Relaxed structures from a DFT study of Al(N(CH3)2)Cl adsorbed on Al/Ir-terminated IrAl(110)

They can include metastable forms and reference structures, such as a clean host or a free molecule. Learned potentials proposed many of the starting structures, and made any amorphous part.

A slab (Al33C2ClH6Ir32N), relaxed in rev-vdW-DF2 with the first 32 atoms held:
75
Lattice="10.4141 0 0 -3.4714 9.8185 0 0 0 22.5" pbc="T T F"
Ir 0.868 1.227 6
Al 3.471 1.227 6
Ir 6.075 1.227 6
Al 8.678 1.227 6
Al 0 3.682 6
Ir 2.603 3.682 6
Al 5.207 3.682 6
Ir 7.81 3.682 6
Ir -0.868 6.136 6
Al 1.736 6.136 6
Ir 4.339 6.136 6
Al 6.943 6.136 6
Al -1.736 8.591 6
Ir 0.868 8.591 6
Al 3.471 8.591 6
Ir 6.075 8.591 6
Al 0 0 8.126
Ir 2.603 0 8.126
Al 5.207 0 8.126
Ir 7.81 0 8.126
Ir -0.868 2.455 8.126
Al 1.736 2.455 8.126
Ir 4.339 2.455 8.126
Al 6.943 2.455 8.126
Al -1.736 4.909 8.126
Ir 0.868 4.909 8.126
Al 3.471 4.909 8.126
Ir 6.075 4.909 8.126
Ir -2.603 7.364 8.126
Al 0 7.364 8.126
Ir 2.603 7.364 8.126
Al 5.207 7.364 8.126
Ir 0.861 1.229 10.197
Ir 6.079 1.225 10.194
Ir 2.594 3.693 10.207
Ir 7.814 3.679 10.194
Ir -0.86 6.129 10.199
Ir 4.325 6.142 10.207
Ir 0.877 8.586 10.199
Ir 6.071 8.597 10.198
Al 3.469 1.229 10.255
Al 8.677 1.228 10.277
Al -0.004 3.677 10.267
Al 5.197 3.689 10.285
Al 1.746 6.129 10.317
Al 6.94 6.138 10.255
Al -1.739 8.593 10.271
Al 3.475 8.596 10.268
Ir 2.601 0.026 12.264
Ir 4.335 2.426 12.266
Ir -0.866 2.466 12.278
Ir 0.87 4.92 12.346
Ir 6.101 4.922 12.265
Ir 2.593 7.357 12.347
Ir 7.785 7.358 12.264
Ir 4.33 9.813 12.278
Al -0.051 7.4 12.449
Al 0 0 12.505
Al 1.742 2.491 12.502
Al 6.937 2.459 12.489
Al -1.711 4.925 12.55
Al 5.174 7.345 12.501
Al 1.729 9.79 12.55
Al 3.587 4.828 12.904
Al 1.754 6.123 14.395
N 3.279 5.046 14.9
H 2.104 3.289 15.172
H 4.541 6.741 15.171
H 3.825 3.11 15.618
C 2.964 3.799 15.633
H 5.286 5.18 15.62
C 4.348 5.761 15.633
Cl 0.709 6.856 16.107
H 2.703 4.029 16.679
H 4.044 5.931 16.679

A slab (Al33C2ClH6Ir32N), relaxed in rev-vdW-DF2 with the first 32 atoms held:
75
Lattice="10.4141 0 0 -3.4714 9.8185 0 0 0 22.5" pbc="T T F"
Ir 0.868 1.227 6
Al 3.471 1.227 6
Ir 6.075 1.227 6
Al 8.678 1.227 6
Al 0 3.682 6
Ir 2.603 3.682 6
Al 5.207 3.682 6
Ir 7.81 3.682 6
Ir -0.868 6.136 6
Al 1.736 6.136 6
Ir 4.339 6.136 6
Al 6.943 6.136 6
Al -1.736 8.591 6
Ir 0.868 8.591 6
Al 3.471 8.591 6
Ir 6.075 8.591 6
Al 0 0 8.126
Ir 2.603 0 8.126
Al 5.207 0 8.126
Ir 7.81 0 8.126
Ir -0.868 2.455 8.126
Al 1.736 2.455 8.126
Ir 4.339 2.455 8.126
Al 6.943 2.455 8.126
Al -1.736 4.909 8.126
Ir 0.868 4.909 8.126
Al 3.471 4.909 8.126
Ir 6.075 4.909 8.126
Ir -2.603 7.364 8.126
Al 0 7.364 8.126
Ir 2.603 7.364 8.126
Al 5.207 7.364 8.126
Ir 0.831 1.249 10.22
Ir 6.08 1.222 10.192
Ir 2.582 3.704 10.207
Ir 7.842 3.655 10.219
Ir -0.84 6.124 10.207
Ir 4.34 6.137 10.198
Ir 0.868 8.592 10.198
Ir 6.069 8.594 10.192
Al 3.471 1.228 10.276
Al 8.671 1.217 10.322
Al -0.008 3.671 10.318
Al 5.204 3.682 10.262
Al 6.943 6.137 10.276
Al 1.75 6.156 10.281
Al -1.735 8.589 10.262
Al 3.469 8.588 10.264
Ir 4.358 2.465 12.27
Ir 6.064 4.89 12.273
Ir -2.6 7.385 12.27
Ir 2.619 7.385 12.283
Ir -0.882 9.803 12.273
Ir 4.302 9.766 12.296
Al 1.802 2.442 12.416
Ir 0.858 4.895 12.373
Al 8.644 4.968 12.415
Al 5.178 0.006 12.542
Al 6.927 2.422 12.457
Ir 9.543 2.45 12.47
Al 3.466 4.916 12.532
Al 5.222 7.338 12.542
Al 0.008 7.361 12.532
Al 6.917 9.793 12.458
Al 0.362 4.203 14.579
N -0.745 2.637 14.716
H 0.918 1.319 15
H 7.869 3.764 14.995
H 9.728 0.584 15.291
H 7.712 2.007 15.289
C -0.088 1.504 15.409
C 8.38 2.879 15.406
H 0.006 1.727 16.486
H 8.557 3.045 16.484
Cl 0.82 4.867 16.547
